Relaxed structures from a DFT study of these cases:
- bulk tetragonal (P4mm) KNbO3; stress-free
- bulk fcc Al; stress-free
- a shorted capacitor of tetragonal (P4mm) KNbO3 (001) between Al(001) electrodes; 17 cation planes thick, ending in KO, fcc Al strained to fit the film, abrupt single-domain model

They can include metastable forms, forms that only their symmetry keeps from distorting, and reference structures, such as a clean host or a free molecule. Many lattices were held, and may come from another functional. Learned potentials proposed many of the starting structures, and made any amorphous part.

A periodic stack of film and electrode (10 Al, 9 K, 8 Nb and 25 O atoms), relaxed in r2SCAN+rVV10 with its third lattice vector free:
52
Lattice="3.9696 0 0 0 3.9696 0 0 0 45.9126" pbc="T T T"
K 0 0 0.184
O 1.985 0 1.955
O 0 1.985 1.955
Nb 1.985 1.985 2.039
O 1.985 1.985 3.935
K 0 0 4.018
O 1.985 0 5.961
O 0 1.985 5.961
Nb 1.985 1.985 6.075
K 0 0 8.031
O 1.985 1.985 7.967
O 1.985 0 9.99
O 0 1.985 9.99
Nb 1.985 1.985 10.103
O 1.985 1.985 11.998
K 0 0 12.063
O 1.985 0 14.022
O 0 1.985 14.022
Nb 1.985 1.985 14.124
O 1.985 1.985 16.03
K 0 0 16.087
O 1.985 0 18.05
O 0 1.985 18.05
Nb 1.985 1.985 18.128
K 0 0 20.095
O 1.985 1.985 20.059
O 1.985 0 22.075
O 0 1.985 22.075
Nb 1.985 1.985 22.107
K 0 0 24.09
O 1.985 1.985 24.088
O 1.985 0 26.096
O 0 1.985 26.096
Nb 1.985 1.985 26.075
K 0 0 28.072
O 1.985 1.985 28.114
O 1.985 0 30.098
O 0 1.985 30.098
Nb 1.985 1.985 30.06
K 0 0 31.874
O 1.985 1.985 32.161
Al 1.985 1.985 33.922
Al 0 0 35.034
Al 1.985 0 36.929
Al 0 1.985 36.929
Al 0 0 38.969
Al 1.985 1.985 38.969
Al 1.985 0 41.008
Al 0 1.985 41.008
Al 0 0 42.91
Al 1.985 1.985 44.055
O 1.985 1.985 45.798
